Relaxed surfaces of RuZnNi6 (I41/amd)

Miller indices refer to the conventional cell with roughly a = 5.0 Å, c = 14.2 Å. A slab's termination, or an adsorbate's site, needn't be the most stable one. Unless it was free, the lattice is the bulk crystal's, which may come from another functional.

A (102) slab (60 Ni, 10 Ru and 10 Zn atoms, net moment 51.5 μB), relaxed in r2SCAN:
80
Lattice="4.9879 0 0 0 17.426 0 0 0 22.6221" pbc="T T F"
Zn 2.494 1.493 7.074
Zn 2.494 14.535 7.074
Ni 0 1.466 7.233
Ni 0 5.808 7.219
Ru 2.494 5.833 7.208
Ni 1.209 7.999 7.225
Ni 3.779 7.999 7.225
Ni 0 10.193 7.228
Ru 2.494 10.171 7.194
Ni 1.229 12.353 7.241
Ni 3.759 12.353 7.241
Ni 0 14.573 7.25
Ni 1.26 16.727 7.245
Ni 3.728 16.727 7.245
Ni 1.224 3.657 7.262
Ni 3.764 3.657 7.262
Ru 0 0.033 9.246
Ni 2.494 0.029 9.242
Ni 2.494 4.372 9.237
Ni 2.494 8.714 9.21
Ni 1.256 10.904 9.243
Ni 3.732 10.904 9.243
Ni 2.494 13.1 9.219
Ni 1.257 2.193 9.258
Ni 3.731 2.193 9.258
Zn 0 4.375 9.291
Ni 1.25 6.546 9.25
Ni 3.738 6.546 9.25
Zn 0 8.731 9.284
Ru 0 13.098 9.264
Ni 1.263 15.265 9.259
Ni 3.725 15.265 9.259
Ni 1.257 0.741 11.313
Ni 3.731 0.741 11.313
Ni 0 2.916 11.303
Ru 2.494 2.924 11.32
Ni 1.26 5.107 11.311
Ni 3.727 5.107 11.311
Ni 0 7.298 11.319
Ru 2.494 7.29 11.302
Ni 1.257 9.473 11.309
Ni 3.731 9.473 11.309
Ni 0 11.648 11.318
Zn 2.494 11.645 11.301
Ni 1.256 13.82 11.311
Ni 3.732 13.82 11.311
Ni 0 15.992 11.304
Zn 2.494 15.995 11.321
Zn 0 1.483 13.338
Zn 0 5.839 13.331
Ni 2.494 1.5 13.412
Ni 1.25 3.668 13.372
Ni 3.738 3.668 13.372
Ni 2.494 5.842 13.385
Ni 1.257 8.021 13.365
Ni 3.731 8.021 13.365
Ru 0 10.181 13.377
Ni 2.494 10.185 13.38
Ni 1.263 12.375 13.363
Ni 3.725 12.375 13.363
Ru 0 14.542 13.358
Ni 2.494 14.54 13.403
Ni 1.256 16.736 13.379
Ni 3.732 16.736 13.379
Ni 0 0.021 15.394
Ru 2.494 0.043 15.428
Ni 1.209 2.215 15.397
Ni 3.779 2.215 15.397
Ni 0 4.406 15.403
Ru 2.494 4.381 15.415
Ni 1.224 6.557 15.361
Ni 3.764 6.557 15.361
Ni 0 8.748 15.389
Ni 1.26 10.913 15.377
Ni 3.728 10.913 15.377
Ni 0 13.067 15.373
Ni 1.229 15.287 15.381
Ni 3.759 15.287 15.381
Zn 2.494 8.721 15.548
Zn 2.494 13.105 15.548

A (101) slab (36 Ni, 6 Ru and 6 Zn atoms, net moment 28.1 μB), relaxed in r2SCAN with the first 16 atoms held:
48
Lattice="4.9879 0 0 -2.494 7.5668 0 0 0 27.9459" pbc="T T F"
Ni 1.247 0.449 11.919
Ni 3.741 0.449 11.919
Ni 0 5.906 12.489
Ru 2.494 5.923 12.495
Ni -1.261 3.826 13.083
Ni 1.261 3.826 13.083
Ni 0 1.746 13.678
Ru 2.494 1.728 13.672
Ni -1.247 7.203 14.248
Ni 1.247 7.203 14.248
Zn 0 5.101 14.849
Ni 2.494 5.118 14.855
Ni 1.261 3.004 15.438
Ni 3.727 3.004 15.438
Zn 0 0.906 16.027
Ni 2.494 0.889 16.021
Ni 1.251 2.053 7.28
Ni 3.737 2.053 7.28
Ni 2.494 0.01 7.784
Ru 2.494 7.55 7.78
Ni -1.214 5.5 8.383
Ni 1.214 5.5 8.383
Ni 0 3.428 8.861
Ru 2.494 3.435 8.886
Ni 1.235 1.29 9.532
Ni 3.753 1.29 9.532
Ni 2.494 6.719 10.111
Zn 0 6.764 10.158
Ni -1.245 4.634 10.725
Ni 1.245 4.634 10.725
Zn 0 2.551 11.303
Ni 2.494 2.556 11.297
Ni -1.252 6.365 16.628
Ni 1.252 6.365 16.628
Ni 0 4.262 17.248
Ru 2.494 4.265 17.226
Ni 1.24 2.178 17.804
Ni 3.747 2.178 17.804
Ni 0 0.058 18.38
Ru 2.494 0.057 18.398
Ni -1.246 5.499 19.003
Ni 1.246 5.499 19.003
Ni 2.494 3.389 19.564
Zn 0 3.477 19.736
Ni 1.231 1.328 20.123
Ni 3.757 1.328 20.123
Zn 2.494 6.79 20.725
Ni 0 6.863 20.659

A (103) slab (72 Ni, 12 Ru and 12 Zn atoms, net moment 62 μB), relaxed in r2SCAN:
96
Lattice="4.9879 0 0 0 20.6896 0 0 0 24.7538" pbc="T T F"
Ni 1.197 6.597 7.321
Ni 3.791 6.597 7.321
Zn 0 8.737 7.49
Ni 2.494 8.646 7.687
Zn 2.494 18.955 7.681
Ni 0 19.078 7.762
Ni 1.239 0.419 8.124
Ni 3.749 0.419 8.124
Ni 1.273 10.757 8.134
Ni 3.715 10.757 8.134
Ni 0 2.502 8.5
Ru 2.494 2.542 8.495
Ru 0 12.876 8.489
Ni 2.494 12.851 8.505
Ni 1.223 4.636 8.849
Ni 3.765 4.636 8.849
Ni 1.281 14.977 8.949
Ni 3.707 14.977 8.949
Ru 0 17.117 9.21
Ni 0 6.799 9.367
Ru 2.494 6.762 9.362
Ni 2.494 17.079 9.358
Ni 1.24 8.904 9.803
Ni 3.748 8.904 9.803
Ni 1.261 19.23 9.814
Ni 3.727 19.23 9.814
Zn 0 0.679 10.247
Ni 2.494 0.694 10.209
Ni 0 11.038 10.201
Zn 2.494 11.026 10.263
Ni 1.249 2.819 10.625
Ni 3.739 2.819 10.625
Ni 1.244 13.161 10.632
Ni 3.744 13.161 10.632
Zn 0 4.948 11.045
Ni 2.494 4.928 11.037
Ni 0 15.299 11.059
Zn 2.494 15.286 11.121
Ni 1.243 7.073 11.533
Ni 3.745 7.073 11.533
Ni 1.236 17.411 11.477
Ni 3.752 17.411 11.477
Ni 0 19.544 11.945
Ru 0 9.207 11.96
Ni 2.494 9.19 11.959
Ru 2.494 19.543 11.969
Ni 1.259 0.993 12.374
Ni 3.729 0.993 12.374
Ni 1.235 11.341 12.379
Ni 3.753 11.341 12.379
Ni 0 3.144 12.794
Ru 2.494 3.127 12.794
Ru 0 13.481 12.785
Ni 2.494 13.479 12.809
Ni 1.251 5.261 13.221
Ni 3.737 5.261 13.221
Ni 1.258 15.612 13.277
Ni 3.73 15.612 13.277
Zn 0 17.738 13.633
Ni 0 7.406 13.717
Zn 2.494 7.386 13.709
Ni 2.494 17.724 13.695
Ni 1.245 9.514 14.129
Ni 3.743 9.514 14.129
Ni 1.25 19.862 14.122
Ni 3.738 19.862 14.122
Zn 0 1.308 14.491
Ni 0 11.64 14.545
Zn 2.494 11.655 14.507
Ni 2.494 1.296 14.553
Ni 1.233 13.793 14.939
Ni 3.755 13.793 14.939
Ni 1.254 3.43 14.951
Ni 3.734 3.43 14.951
Ni 2.494 5.534 15.387
Ru 0 5.572 15.392
Ni 0 15.945 15.396
Ru 2.494 15.906 15.544
Ni 1.213 18.047 15.805
Ni 3.775 18.047 15.805
Ni 1.271 7.698 15.905
Ni 3.717 7.698 15.905
Ni 0 20.173 16.249
Ru 0 9.792 16.259
Ni 2.494 9.832 16.254
Ru 2.494 20.148 16.265
Ni 1.221 1.577 16.62
Ni 3.767 1.577 16.62
Ni 1.255 11.915 16.63
Ni 3.732 11.915 16.63
Ni 2.494 13.946 16.992
Ni 0 3.688 17.066
Zn 0 14.068 17.073
Zn 2.494 3.597 17.264
Ni 1.297 5.737 17.433
Ni 3.691 5.737 17.433

A (001) slab (24 Ni, 4 Ru and 4 Zn atoms, net moment 20.1 μB), relaxed in r2SCAN with the first 16 atoms held:
32
Lattice="4.9879 0 0 0 4.9879 0 0 0 26.9402" pbc="T T F"
Ni 1.261 1.247 10.782
Ni 3.727 1.247 10.782
Ni 1.261 3.741 10.782
Ni 3.727 3.741 10.782
Ni 0 0 12.55
Ru 2.494 0 12.568
Zn 0 2.494 12.568
Ni 2.494 2.494 12.586
Ni 1.247 1.233 14.354
Ni 3.741 1.233 14.354
Ni 1.247 3.755 14.354
Ni 3.741 3.755 14.354
Ru 0 0 16.14
Ni 0 2.494 16.122
Zn 2.494 2.494 16.14
Ni 2.494 0 16.158
Ni 1.223 1.228 7.254
Ni 3.765 1.228 7.254
Ni 1.223 3.76 7.254
Ni 3.765 3.76 7.254
Zn 0 0 9.036
Ni 2.494 0 8.953
Ni 0 2.494 8.958
Ru 2.494 2.494 8.956
Ni 1.244 1.249 17.95
Ni 3.744 1.249 17.95
Ni 1.244 3.739 17.95
Ni 3.744 3.739 17.95
Ni 0 0 19.607
Ni 2.494 2.494 19.627
Zn 2.494 0 19.817
Ru 0 2.494 19.774
